Relaxed structures: Fm-3m CsH(100) on Fm-3m BaS(100)

1 cell of CsH(100) on 1 of BaS(100), with [01-1] along [011]; the film is strained by +1.2% and +1.2% in the plane and +0.1% along its normal. The learned potential PET-MAD placed the film on the substrate, for up to three pairs of terminations. DFT then relaxed up to 6 Å on each side of the interface, with the rest of the substrate held and the rest of the film rigid, and the same atoms of each slab alone.

The interface (6 Ba, 6 Cs, 6 H and 6 S atoms), relaxed in r2SCAN+rVV10:
24
Lattice="4.517 0 0 0 4.517 0 0 0 48" pbc="T T F"
S 0.002 0.002 6.512
Ba 2.262 2.259 6.506
Ba 0.004 0.004 9.646
S 2.26 2.264 9.638
S 0 0 12.855
Ba 2.259 2.259 12.855
Ba 0 0 16.049
S 2.259 2.259 16.049
Ba 2.266 2.256 19.248
S 0.008 4.514 19.263
S 2.271 2.253 22.396
Ba 0.013 4.511 22.463
H 0.022 4.507 25.433
Cs 2.28 2.248 25.758
Cs 0.096 4.505 28.802
H 2.358 2.246 28.877
Cs 2.36 2.227 31.972
H 0.102 4.486 31.972
H 2.36 2.227 35.133
Cs 0.102 4.486 35.133
Cs 2.372 2.236 38.302
H 0.093 4.484 38.318
H 2.355 2.221 41.39
Cs 0.102 4.484 41.459

The strained slab of Fm-3m CsH(100) alone (6 Cs and 6 H atoms), relaxed in r2SCAN+rVV10:
12
Lattice="4.517 0 0 0 4.517 0 0 0 30.24" pbc="T T F"
Cs 2.38 2.2 7.199
H 0.109 4.447 7.294
H 2.375 2.191 10.345
Cs 0.125 4.461 10.388
Cs 2.377 2.217 13.554
H 0.118 4.476 13.554
H 2.377 2.217 16.715
Cs 0.118 4.476 16.715
Cs 2.388 2.226 19.883
H 0.11 4.474 19.899
H 2.371 2.211 22.971
Cs 0.118 4.474 23.041
